Relaxed structures from a DFT study of the Cu vacancy on Al-terminated C2/m CuAl(11-1)

They can include metastable forms and reference structures, such as a clean host or a free molecule. Learned potentials proposed many of the starting structures, and made any amorphous part.

A slab (Al39Cu41), relaxed in r2SCAN with the first 30 atoms held:
80
Lattice="11.3421 6.1904 0 -7.6274 6.1904 0 0 0 23" pbc="T T F"
Cu -5.742 4.736 6.5
Cu 0.581 4.736 6.5
Cu 6.905 4.736 6.5
Al 0.105 0.126 6.562
Cu -1.677 1.706 6.624
Cu -3.709 3.221 6.562
Cu 2.614 3.221 6.562
Al -1.2 6.316 6.562
Al 5.123 6.316 6.562
Cu -2.981 7.896 6.624
Cu 3.342 7.896 6.624
Cu 1.31 9.411 6.562
Al -3.763 5.586 7.631
Al 2.561 5.586 7.631
Al 8.884 5.586 7.631
Cu -1.63 4.09 7.739
Cu 4.694 4.09 7.739
Cu 3.389 10.28 7.739
Al 0.588 2.634 7.898
Al -0.717 8.824 7.898
Al 5.607 8.824 7.898
Al 3.333 2.197 8.723
Al 2.029 8.388 8.723
Al 8.352 8.388 8.723
Cu -0.773 0.741 8.881
Cu -2.077 6.932 8.881
Cu 4.246 6.932 8.881
Al -6.267 5.436 8.989
Al 0.056 5.436 8.989
Al 6.38 5.436 8.989
Cu -0.722 3.097 9.973
Cu 5.602 3.103 9.953
Al -2.514 4.689 10.037
Al 3.837 4.696 10.045
Cu 4.284 9.281 9.95
Cu -4.301 6.301 10.143
Cu 2.049 6.288 10.1
Cu 8.359 6.273 10.086
Cu -0.003 7.782 10.071
Cu 6.313 7.78 10.081
Al 2.525 10.87 10.05
Cu 1.292 1.586 10.163
Al 1.249 3.965 11.14
Cu -2.979 2.504 11.223
Cu 3.366 2.518 11.219
Cu 2.049 8.667 11.225
Al -0.061 10.099 11.177
Al 6.24 10.12 11.161
Al -0.843 0.948 11.34
Al -2.047 7.167 11.366
Al 4.254 7.171 11.378
Al 0.796 6.701 12.193
Al 7.145 6.716 12.189
Cu -3.34 5.246 12.333
Cu 2.991 5.249 12.34
Cu 9.301 5.229 12.341
Al -5.367 6.79 12.437
Al -1.304 3.772 12.496
Al 5.072 3.759 12.491
Al 3.719 9.894 12.502
Cu 0.491 2.199 12.975
Cu 5.501 8.342 13.224
Cu -0.807 8.372 13.231
Cu 3.034 7.576 13.502
Cu 9.393 7.646 13.508
Cu -3.21 7.685 13.472
Cu -5.646 4.616 13.56
Cu 0.705 4.645 13.616
Cu 7.075 4.684 13.619
Al 2.637 3.079 13.814
Al -3.674 3.188 13.862
Al 1.367 9.313 13.883
Al 3.748 12.271 13.886
Al -1.406 6.038 13.982
Al 4.991 6.024 13.999
Cu 0.813 6.998 14.58
Cu 7.188 7.051 14.573
Al -4.013 5.833 14.827
Al 2.627 5.497 14.977
Al 9.032 5.582 14.958

A slab (Al39Cu41), relaxed in r2SCAN with the first 30 atoms held:
80
Lattice="11.3421 6.1904 0 -7.6274 6.1904 0 0 0 23" pbc="T T F"
Cu -5.742 4.736 6.5
Cu 0.581 4.736 6.5
Cu 6.905 4.736 6.5
Al 0.105 0.126 6.562
Cu -1.677 1.706 6.624
Cu -3.709 3.221 6.562
Cu 2.614 3.221 6.562
Al -1.2 6.316 6.562
Al 5.123 6.316 6.562
Cu -2.981 7.896 6.624
Cu 3.342 7.896 6.624
Cu 1.31 9.411 6.562
Al -3.763 5.586 7.631
Al 2.561 5.586 7.631
Al 8.884 5.586 7.631
Cu -1.63 4.09 7.739
Cu 4.694 4.09 7.739
Cu 3.389 10.28 7.739
Al 0.588 2.634 7.898
Al -0.717 8.824 7.898
Al 5.607 8.824 7.898
Al 3.333 2.197 8.723
Al 2.029 8.388 8.723
Al 8.352 8.388 8.723
Cu -0.773 0.741 8.881
Cu -2.077 6.932 8.881
Cu 4.246 6.932 8.881
Al -6.267 5.436 8.989
Al 0.056 5.436 8.989
Al 6.38 5.436 8.989
Cu 5.593 3.104 9.949
Cu -0.739 3.101 9.968
Al 3.821 4.688 10.042
Cu 4.295 9.292 9.958
Al 2.517 10.87 10.047
Cu 1.3 1.596 10.058
Al -2.499 4.692 10.091
Cu -4.276 6.281 10.111
Cu 2.046 6.286 10.099
Cu 8.37 6.273 10.093
Cu -0.007 7.78 10.07
Cu 6.315 7.775 10.077
Cu -2.942 2.453 11.202
Cu 3.358 2.502 11.232
Al 1.218 3.898 11.198
Cu 2.047 8.672 11.226
Al -0.067 10.109 11.168
Al 6.288 10.111 11.152
Al -0.743 0.977 11.395
Al -2.072 7.168 11.359
Al 4.248 7.17 11.387
Al 0.79 6.694 12.184
Al 7.12 6.725 12.195
Al -5.56 6.754 12.171
Cu 2.974 5.227 12.341
Cu 9.299 5.233 12.34
Al -1.29 3.7 12.532
Al 5.06 3.746 12.475
Cu -3.381 5.288 12.507
Al 3.736 9.899 12.481
Cu -0.838 8.367 13.237
Cu 0.467 2.127 13.342
Cu 5.435 8.337 13.3
Cu -5.611 4.647 13.537
Cu -3.264 7.646 13.451
Cu 3.002 7.566 13.494
Cu 9.373 7.573 13.513
Cu 0.701 4.643 13.625
Cu 7.049 4.673 13.601
Al -3.703 3.098 13.713
Al 2.651 3.1 13.858
Al -1.396 6.045 13.889
Al 1.353 9.313 13.867
Al 4.962 5.997 14.006
Al 3.7 12.168 13.994
Cu 0.775 7.004 14.58
Cu 7.149 7.032 14.586
Al -5.092 6.707 14.807
Al 2.601 5.535 14.999
Al 8.952 5.54 15.004

A slab (Al39Cu41), relaxed in r2SCAN with the first 30 atoms held:
80
Lattice="11.3421 6.1904 0 -7.6274 6.1904 0 0 0 23" pbc="T T F"
Cu -5.742 4.736 6.5
Cu 0.581 4.736 6.5
Cu 6.905 4.736 6.5
Al 0.105 0.126 6.562
Cu -1.677 1.706 6.624
Cu -3.709 3.221 6.562
Cu 2.614 3.221 6.562
Al -1.2 6.316 6.562
Al 5.123 6.316 6.562
Cu -2.981 7.896 6.624
Cu 3.342 7.896 6.624
Cu 1.31 9.411 6.562
Al -3.763 5.586 7.631
Al 2.561 5.586 7.631
Al 8.884 5.586 7.631
Cu -1.63 4.09 7.739
Cu 4.694 4.09 7.739
Cu 3.389 10.28 7.739
Al 0.588 2.634 7.898
Al -0.717 8.824 7.898
Al 5.607 8.824 7.898
Al 3.333 2.197 8.723
Al 2.029 8.388 8.723
Al 8.352 8.388 8.723
Cu -0.773 0.741 8.881
Cu -2.077 6.932 8.881
Cu 4.246 6.932 8.881
Al -6.267 5.436 8.989
Al 0.056 5.436 8.989
Al 6.38 5.436 8.989
Cu -0.721 3.103 9.978
Cu 5.607 3.089 9.973
Al 3.828 4.684 10.012
Cu 4.289 9.277 9.963
Al -2.508 4.688 10.077
Cu 2.064 6.285 10.072
Cu 8.38 6.295 10.081
Cu -0.005 7.757 10.091
Cu 6.312 7.777 10.08
Al 2.561 10.888 10.065
Cu 1.308 1.588 10.16
Cu -4.313 6.279 10.166
Al 0.002 10.253 10.933
Al 6.29 10.133 11.137
Cu -2.951 2.466 11.217
Cu 3.378 2.522 11.236
Al 1.244 3.931 11.185
Al -2.149 7.126 11.323
Cu 1.987 8.693 11.267
Al -0.798 0.961 11.371
Al 4.234 7.181 11.392
Al 0.968 6.568 12.215
Al 7.127 6.706 12.199
Cu 3.07 5.196 12.34
Cu 9.285 5.199 12.381
Al -1.293 3.738 12.512
Al 5.13 3.752 12.467
Cu -3.343 5.284 12.543
Al -5.363 6.824 12.474
Cu -0.456 8.473 12.518
Al 3.731 9.874 12.499
Cu 0.494 2.184 13.122
Cu 5.455 8.322 13.295
Cu -5.609 4.623 13.478
Cu 3.016 7.594 13.519
Cu 9.403 7.607 13.52
Cu -3.176 7.715 13.493
Al -3.695 3.104 13.707
Cu 0.693 4.627 13.669
Cu 7.075 4.639 13.667
Al 2.679 3.128 13.826
Al -1.345 6.117 13.828
Al 3.733 12.218 13.862
Al 4.972 5.99 14.012
Al 1.426 9.347 14.103
Cu 7.178 7.04 14.585
Cu 0.717 7.089 14.621
Al -1.316 8.662 14.824
Al 2.574 5.577 14.965
Al 9.043 5.613 15.016

A slab (Al39Cu41), relaxed in r2SCAN with the first 30 atoms held:
80
Lattice="11.3421 6.1904 0 -7.6274 6.1904 0 0 0 23" pbc="T T F"
Cu -5.742 4.736 6.5
Cu 0.581 4.736 6.5
Cu 6.905 4.736 6.5
Al 0.105 0.126 6.562
Cu -1.677 1.706 6.624
Cu -3.709 3.221 6.562
Cu 2.614 3.221 6.562
Al -1.2 6.316 6.562
Al 5.123 6.316 6.562
Cu -2.981 7.896 6.624
Cu 3.342 7.896 6.624
Cu 1.31 9.411 6.562
Al -3.763 5.586 7.631
Al 2.561 5.586 7.631
Al 8.884 5.586 7.631
Cu -1.63 4.09 7.739
Cu 4.694 4.09 7.739
Cu 3.389 10.28 7.739
Al 0.588 2.634 7.898
Al -0.717 8.824 7.898
Al 5.607 8.824 7.898
Al 3.333 2.197 8.723
Al 2.029 8.388 8.723
Al 8.352 8.388 8.723
Cu -0.773 0.741 8.881
Cu -2.077 6.932 8.881
Cu 4.246 6.932 8.881
Al -6.267 5.436 8.989
Al 0.056 5.436 8.989
Al 6.38 5.436 8.989
Cu -0.732 3.094 9.948
Cu 5.584 3.087 9.953
Al -2.494 4.691 10.021
Cu 4.284 9.279 9.951
Al 2.536 10.893 10.039
Cu 1.27 1.579 10.111
Al 3.83 4.682 10.051
Cu -4.266 6.291 10.07
Cu 2.05 6.289 10.101
Cu 8.361 6.286 10.113
Cu -0.011 7.772 10.071
Cu 6.318 7.769 10.103
Al 1.258 3.98 11.079
Cu -2.975 2.543 11.232
Cu 2.044 8.703 11.229
Al -0.077 10.098 11.166
Al 6.243 10.088 11.169
Cu 3.305 2.481 11.265
Al -0.914 1.017 11.434
Al -2.07 7.154 11.384
Al 4.236 7.164 11.374
Al -5.466 6.579 12.147
Al 0.797 6.729 12.198
Cu -3.315 5.181 12.331
Cu 9.326 5.182 12.337
Al 7.231 6.76 12.267
Al -1.219 3.711 12.448
Cu 2.979 5.226 12.351
Al 5.066 3.697 12.471
Al 3.755 9.896 12.507
Cu 0.695 2.195 12.908
Cu 5.483 8.324 13.216
Cu -0.864 8.343 13.291
Cu -3.285 7.555 13.498
Cu 3.031 7.588 13.512
Cu -5.6 4.616 13.612
Cu 0.745 4.642 13.576
Cu 7.059 4.682 13.596
Al -3.606 3.017 13.789
Al 1.326 9.312 13.818
Al 3.674 12.299 13.844
Al 4.927 5.953 13.941
Al 2.742 3.162 13.959
Al -1.345 5.966 13.975
Cu -5.495 7.022 14.522
Cu 0.806 7.025 14.587
Cu 6.993 7.042 14.675
Al 8.955 5.796 14.83
Al -3.718 5.478 14.962
Al 2.593 5.56 15.039

A slab (Al39Cu41), relaxed in r2SCAN with the first 30 atoms held:
80
Lattice="11.3421 6.1904 0 -7.6274 6.1904 0 0 0 23" pbc="T T F"
Cu -5.742 4.736 6.5
Cu 0.581 4.736 6.5
Cu 6.905 4.736 6.5
Al 0.105 0.126 6.562
Cu -1.677 1.706 6.624
Cu -3.709 3.221 6.562
Cu 2.614 3.221 6.562
Al -1.2 6.316 6.562
Al 5.123 6.316 6.562
Cu -2.981 7.896 6.624
Cu 3.342 7.896 6.624
Cu 1.31 9.411 6.562
Al -3.763 5.586 7.631
Al 2.561 5.586 7.631
Al 8.884 5.586 7.631
Cu -1.63 4.09 7.739
Cu 4.694 4.09 7.739
Cu 3.389 10.28 7.739
Al 0.588 2.634 7.898
Al -0.717 8.824 7.898
Al 5.607 8.824 7.898
Al 3.333 2.197 8.723
Al 2.029 8.388 8.723
Al 8.352 8.388 8.723
Cu -0.773 0.741 8.881
Cu -2.077 6.932 8.881
Cu 4.246 6.932 8.881
Al -6.267 5.436 8.989
Al 0.056 5.436 8.989
Al 6.38 5.436 8.989
Cu 4.283 9.292 9.95
Cu -0.726 3.104 9.954
Cu 5.599 3.099 9.956
Al -2.502 4.685 10.036
Al 3.826 4.689 10.033
Cu 1.296 1.586 10.067
Cu -4.281 6.283 10.092
Cu 2.037 6.284 10.116
Cu 8.364 6.29 10.109
Cu -0.014 7.767 10.129
Cu 6.322 7.788 10.062
Al 2.506 10.866 10.051
Cu -2.948 2.525 11.24
Cu 3.355 2.499 11.221
Al 1.236 3.888 11.231
Al -0.061 10.138 11.156
Al 6.252 10.088 11.181
Cu 2.02 8.643 11.259
Al -0.781 0.974 11.353
Al -2.097 7.147 11.362
Al 4.272 7.184 11.376
Al -5.523 6.707 12.173
Al 7.11 6.772 12.203
Cu -3.355 5.241 12.333
Cu 3.005 5.238 12.317
Cu 9.292 5.284 12.342
Al 0.805 6.531 12.276
Al 5.053 3.737 12.479
Al -1.207 3.805 12.498
Al 3.741 9.924 12.46
Cu -0.767 8.385 13.062
Cu 0.455 2.148 13.151
Cu 5.432 8.375 13.308
Cu -3.292 7.623 13.466
Cu 2.979 7.579 13.481
Cu 9.366 7.64 13.483
Cu -5.609 4.68 13.601
Cu 7.022 4.692 13.604
Al -3.673 3.146 13.827
Al 2.589 3.152 13.77
Al 1.386 9.415 13.83
Al 4.919 6.033 13.942
Al -1.337 6.069 13.957
Al 3.645 12.202 13.966
Cu -5.527 7.064 14.554
Cu 7.104 7.053 14.591
Cu 0.729 7.21 14.624
Al 2.319 5.511 14.806
Al -3.703 5.597 14.96
Al 8.924 5.611 15.003

A slab (Al39Cu41), relaxed in r2SCAN with the first 30 atoms held:
80
Lattice="11.3421 6.1904 0 -7.6274 6.1904 0 0 0 23" pbc="T T F"
Cu -5.742 4.736 6.5
Cu 0.581 4.736 6.5
Cu 6.905 4.736 6.5
Al 0.105 0.126 6.562
Cu -1.677 1.706 6.624
Cu -3.709 3.221 6.562
Cu 2.614 3.221 6.562
Al -1.2 6.316 6.562
Al 5.123 6.316 6.562
Cu -2.981 7.896 6.624
Cu 3.342 7.896 6.624
Cu 1.31 9.411 6.562
Al -3.763 5.586 7.631
Al 2.561 5.586 7.631
Al 8.884 5.586 7.631
Cu -1.63 4.09 7.739
Cu 4.694 4.09 7.739
Cu 3.389 10.28 7.739
Al 0.588 2.634 7.898
Al -0.717 8.824 7.898
Al 5.607 8.824 7.898
Al 3.333 2.197 8.723
Al 2.029 8.388 8.723
Al 8.352 8.388 8.723
Cu -0.773 0.741 8.881
Cu -2.077 6.932 8.881
Cu 4.246 6.932 8.881
Al -6.267 5.436 8.989
Al 0.056 5.436 8.989
Al 6.38 5.436 8.989
Cu -0.731 3.09 9.985
Cu 5.625 3.106 9.963
Al -2.513 4.681 10.034
Al 3.859 4.692 10.048
Cu 4.297 9.295 9.982
Cu 1.289 1.586 10.122
Cu -4.268 6.291 10.088
Cu 2.063 6.288 10.086
Cu 8.365 6.263 10.082
Cu 0.005 7.784 10.082
Cu 6.319 7.793 10.06
Al 2.521 10.865 10.115
Al 1.295 4.051 10.99
Cu -2.966 2.479 11.226
Cu 2.094 8.63 11.21
Al 0.019 10.145 11.178
Al 6.276 10.127 11.16
Cu 3.333 2.529 11.256
Al -0.904 0.913 11.352
Al -2.063 7.15 11.351
Al 4.276 7.156 11.411
Al 7.083 6.686 12.127
Al -5.38 6.681 12.2
Al 0.839 6.688 12.208
Al -1.273 3.82 12.438
Cu 2.996 5.21 12.381
Al 5.082 3.748 12.468
Cu -3.312 5.252 12.483
Al 3.732 9.887 12.546
Cu 0.645 2.29 12.576
Cu 9.325 5.394 12.774
Cu -0.827 8.354 13.205
Cu 5.489 8.328 13.323
Cu -3.23 7.63 13.45
Cu 7.062 4.648 13.548
Cu 3.057 7.563 13.534
Cu -5.551 4.635 13.57
Cu 0.722 4.607 13.651
Al 1.343 9.289 13.742
Al -3.68 3.131 13.753
Al 2.704 3.078 13.942
Al -1.367 6.058 13.927
Al 3.894 12.23 13.889
Al -1.698 1.541 13.992
Al 5.024 5.983 14.033
Cu 7.346 6.96 14.456
Cu 0.806 7.024 14.599
Cu 0.645 2.022 14.934
Al -4.986 6.685 14.915
Al 2.621 5.542 15.008

A slab (Al39Cu41), relaxed in r2SCAN with the first 30 atoms held:
80
Lattice="11.3421 6.1904 0 -7.6274 6.1904 0 0 0 23" pbc="T T F"
Cu -5.742 4.736 6.5
Cu 0.581 4.736 6.5
Cu 6.905 4.736 6.5
Al 0.105 0.126 6.562
Cu -1.677 1.706 6.624
Cu -3.709 3.221 6.562
Cu 2.614 3.221 6.562
Al -1.2 6.316 6.562
Al 5.123 6.316 6.562
Cu -2.981 7.896 6.624
Cu 3.342 7.896 6.624
Cu 1.31 9.411 6.562
Al -3.763 5.586 7.631
Al 2.561 5.586 7.631
Al 8.884 5.586 7.631
Cu -1.63 4.09 7.739
Cu 4.694 4.09 7.739
Cu 3.389 10.28 7.739
Al 0.588 2.634 7.898
Al -0.717 8.824 7.898
Al 5.607 8.824 7.898
Al 3.333 2.197 8.723
Al 2.029 8.388 8.723
Al 8.352 8.388 8.723
Cu -0.773 0.741 8.881
Cu -2.077 6.932 8.881
Cu 4.246 6.932 8.881
Al -6.267 5.436 8.989
Al 0.056 5.436 8.989
Al 6.38 5.436 8.989
Cu -0.717 3.09 10.01
Cu 5.602 3.097 9.958
Al 3.86 4.709 10.044
Cu 4.303 9.29 9.954
Al 2.501 10.84 10.042
Cu 1.298 1.581 10.084
Al -2.486 4.691 10.062
Cu -4.264 6.283 10.082
Cu 2.047 6.306 10.111
Cu 8.348 6.263 10.084
Cu -0.01 7.779 10.127
Cu 6.335 7.791 10.078
Al 1.297 4.047 11.021
Cu -2.912 2.527 11.246
Al -0.062 10.142 11.17
Al 6.296 10.111 11.162
Al -0.885 0.873 11.282
Cu 3.313 2.536 11.261
Cu 2.033 8.646 11.265
Al -2.098 7.151 11.363
Al 4.285 7.192 11.399
Al -5.414 6.654 12.17
Al 7.179 6.787 12.224
Cu 3.027 5.237 12.348
Al 0.809 6.556 12.288
Cu 9.313 5.238 12.37
Cu 0.594 2.234 12.499
Al 5.06 3.761 12.492
Cu -3.317 5.257 12.497
Al 3.759 9.893 12.468
Al -1.168 3.881 12.562
Cu -0.784 8.406 13.1
Cu 5.447 8.367 13.352
Cu -1.817 1.523 13.547
Cu 2.985 7.558 13.514
Cu -3.281 7.66 13.45
Cu -5.574 4.66 13.563
Cu 7.048 4.71 13.616
Al -3.653 3.116 13.729
Al 2.555 3.094 13.801
Al 3.756 12.239 13.844
Al -1.391 6.14 13.948
Al 1.388 9.388 13.856
Al 4.949 6.04 13.978
Cu 7.163 7.069 14.615
Cu 0.701 7.188 14.654
Cu 0.503 2.066 14.835
Al 2.292 5.479 14.798
Al -5.104 6.76 14.895
Al 9.007 5.636 14.959

A slab (Al39Cu41), relaxed in r2SCAN with the first 30 atoms held:
80
Lattice="11.3421 6.1904 0 -7.6274 6.1904 0 0 0 23" pbc="T T F"
Cu -5.742 4.736 6.5
Cu 0.581 4.736 6.5
Cu 6.905 4.736 6.5
Al 0.105 0.126 6.562
Cu -1.677 1.706 6.624
Cu -3.709 3.221 6.562
Cu 2.614 3.221 6.562
Al -1.2 6.316 6.562
Al 5.123 6.316 6.562
Cu -2.981 7.896 6.624
Cu 3.342 7.896 6.624
Cu 1.31 9.411 6.562
Al -3.763 5.586 7.631
Al 2.561 5.586 7.631
Al 8.884 5.586 7.631
Cu -1.63 4.09 7.739
Cu 4.694 4.09 7.739
Cu 3.389 10.28 7.739
Al 0.588 2.634 7.898
Al -0.717 8.824 7.898
Al 5.607 8.824 7.898
Al 3.333 2.197 8.723
Al 2.029 8.388 8.723
Al 8.352 8.388 8.723
Cu -0.773 0.741 8.881
Cu -2.077 6.932 8.881
Cu 4.246 6.932 8.881
Al -6.267 5.436 8.989
Al 0.056 5.436 8.989
Al 6.38 5.436 8.989
Cu -0.714 3.067 10.013
Cu 5.609 3.101 9.96
Al -2.488 4.674 10.026
Al 3.858 4.7 10.04
Cu 4.279 9.286 9.975
Cu 1.306 1.548 10.085
Cu -4.269 6.281 10.095
Cu 2.064 6.305 10.074
Cu 8.355 6.271 10.092
Cu -0.01 7.789 10.095
Cu 6.313 7.798 10.085
Al 2.527 10.881 10.106
Al 1.299 4.1 10.935
Al 6.233 10.148 11.147
Cu 2.073 8.65 11.21
Al -0.013 10.14 11.179
Cu -3.003 2.518 11.284
Cu 3.299 2.554 11.251
Al -0.937 0.946 11.369
Al 4.234 7.147 11.383
Al -2.101 7.167 11.365
Al 0.84 6.696 12.201
Al 7.107 6.674 12.163
Cu -3.248 5.138 12.348
Cu 0.827 2.263 12.399
Cu 2.989 5.193 12.379
Al -5.18 6.69 12.363
Al 5.084 3.731 12.466
Al -1.259 3.649 12.578
Cu 9.336 5.314 12.622
Al 3.7 9.918 12.561
Cu -0.806 8.346 13.197
Cu 5.496 8.347 13.166
Cu 3.053 7.572 13.53
Cu -3.166 7.683 13.528
Cu -5.623 4.604 13.581
Cu 0.737 4.625 13.597
Cu 7.062 4.67 13.576
Al -7.37 6.24 13.836
Al 1.34 9.291 13.757
Al -3.702 3.191 13.946
Al 2.65 3.016 13.964
Al -1.376 5.997 13.959
Al 4.954 5.967 13.971
Al 9.343 7.436 14.026
Cu 0.016 2.46 14.58
Cu 0.816 7.019 14.589
Cu 7.064 7.023 14.558
Al -4.005 5.853 14.838
Al 2.601 5.498 15.007

A slab (Al39Cu41), relaxed in r2SCAN with the first 30 atoms held:
80
Lattice="11.3421 6.1904 0 -7.6274 6.1904 0 0 0 23" pbc="T T F"
Cu -5.742 4.736 6.5
Cu 0.581 4.736 6.5
Cu 6.905 4.736 6.5
Al 0.105 0.126 6.562
Cu -1.677 1.706 6.624
Cu -3.709 3.221 6.562
Cu 2.614 3.221 6.562
Al -1.2 6.316 6.562
Al 5.123 6.316 6.562
Cu -2.981 7.896 6.624
Cu 3.342 7.896 6.624
Cu 1.31 9.411 6.562
Al -3.763 5.586 7.631
Al 2.561 5.586 7.631
Al 8.884 5.586 7.631
Cu -1.63 4.09 7.739
Cu 4.694 4.09 7.739
Cu 3.389 10.28 7.739
Al 0.588 2.634 7.898
Al -0.717 8.824 7.898
Al 5.607 8.824 7.898
Al 3.333 2.197 8.723
Al 2.029 8.388 8.723
Al 8.352 8.388 8.723
Cu -0.773 0.741 8.881
Cu -2.077 6.932 8.881
Cu 4.246 6.932 8.881
Al -6.267 5.436 8.989
Al 0.056 5.436 8.989
Al 6.38 5.436 8.989
Cu -0.728 3.086 9.982
Cu 5.589 3.084 9.954
Cu 4.298 9.283 9.963
Al 2.541 10.882 10.039
Cu 1.288 1.571 10.095
Al -2.493 4.69 10.053
Al 3.851 4.693 10.054
Cu -4.259 6.29 10.073
Cu 2.06 6.304 10.096
Cu 8.354 6.267 10.088
Cu -0.004 7.776 10.077
Cu 6.316 7.771 10.11
Al 1.286 4.058 10.978
Cu -2.967 2.519 11.207
Cu 2.052 8.703 11.244
Al -0.065 10.112 11.159
Al 6.273 10.112 11.169
Cu 3.291 2.51 11.296
Al -0.953 0.968 11.397
Al -2.06 7.136 11.373
Al 4.229 7.166 11.392
Al -5.373 6.592 12.179
Al 0.823 6.698 12.213
Al 7.238 6.744 12.254
Cu 2.993 5.199 12.378
Cu 9.354 5.154 12.357
Cu 0.751 2.249 12.537
Al -1.241 3.699 12.487
Al 5.101 3.708 12.461
Cu -3.29 5.175 12.507
Al 3.769 9.89 12.533
Cu -0.846 8.344 13.294
Cu 5.469 8.316 13.25
Cu -3.254 7.565 13.466
Cu 3.032 7.57 13.539
Cu -5.557 4.616 13.59
Cu 0.735 4.569 13.64
Cu 7.093 4.689 13.605
Al -3.619 2.973 13.707
Al -7.554 6.166 13.816
Al 1.339 9.298 13.839
Al -1.349 5.999 13.902
Al 2.783 3.109 13.967
Al 4.945 5.942 13.968
Cu 0.794 6.998 14.608
Cu 7.008 7.048 14.681
Al 9.021 5.899 14.777
Cu 0.701 2.172 14.896
Al -5.083 6.69 14.925
Al 2.597 5.532 15.039

A slab (Al39Cu41), relaxed in r2SCAN with the first 30 atoms held:
80
Lattice="11.3421 6.1904 0 -7.6274 6.1904 0 0 0 23" pbc="T T F"
Cu -5.742 4.736 6.5
Cu 0.581 4.736 6.5
Cu 6.905 4.736 6.5
Al 0.105 0.126 6.562
Cu -1.677 1.706 6.624
Cu -3.709 3.221 6.562
Cu 2.614 3.221 6.562
Al -1.2 6.316 6.562
Al 5.123 6.316 6.562
Cu -2.981 7.896 6.624
Cu 3.342 7.896 6.624
Cu 1.31 9.411 6.562
Al -3.763 5.586 7.631
Al 2.561 5.586 7.631
Al 8.884 5.586 7.631
Cu -1.63 4.09 7.739
Cu 4.694 4.09 7.739
Cu 3.389 10.28 7.739
Al 0.588 2.634 7.898
Al -0.717 8.824 7.898
Al 5.607 8.824 7.898
Al 3.333 2.197 8.723
Al 2.029 8.388 8.723
Al 8.352 8.388 8.723
Cu -0.773 0.741 8.881
Cu -2.077 6.932 8.881
Cu 4.246 6.932 8.881
Al -6.267 5.436 8.989
Al 0.056 5.436 8.989
Al 6.38 5.436 8.989
Cu -0.711 3.11 9.998
Cu 5.609 3.109 9.974
Al -2.519 4.677 10.04
Cu 4.303 9.294 9.957
Al 2.516 10.859 10.046
Cu 1.297 1.602 10.126
Al 3.847 4.699 10.09
Cu -4.274 6.283 10.109
Cu 2.06 6.288 10.108
Cu 8.353 6.262 10.087
Cu 0.007 7.797 10.066
Cu 6.318 7.78 10.073
Al 1.316 4.028 11.08
Cu -2.945 2.47 11.198
Cu 3.387 2.486 11.218
Cu 2.066 8.678 11.233
Al -0.055 10.116 11.198
Al 6.282 10.114 11.168
Al -0.85 0.891 11.309
Al -2.022 7.132 11.356
Al 4.248 7.166 11.387
Al -5.444 6.707 12.213
Al 0.804 6.697 12.172
Al 7.141 6.742 12.199
Cu 9.307 5.238 12.379
Al -1.317 3.825 12.457
Al 5.067 3.773 12.505
Cu -3.343 5.273 12.501
Al 3.738 9.947 12.508
Cu 2.933 5.252 12.61
Cu 0.524 2.272 12.687
Cu -0.798 8.395 13.234
Cu 5.449 8.377 13.287
Cu -3.195 7.613 13.445
Cu 3.033 7.628 13.47
Cu 9.442 7.658 13.513
Cu -5.59 4.666 13.558
Cu 7.055 4.698 13.63
Al -3.688 3.116 13.731
Al 2.749 2.988 13.767
Al 4.953 6.071 13.938
Al 1.384 9.346 13.931
Al 0.764 4.567 14.018
Al -7.548 6.145 13.957
Al -1.393 6.099 13.958
Cu 0.867 6.988 14.533
Cu 7.154 7.057 14.595
Al -4.964 6.651 14.926
Cu 0.853 2.134 15.039
Al 9.01 5.614 14.966
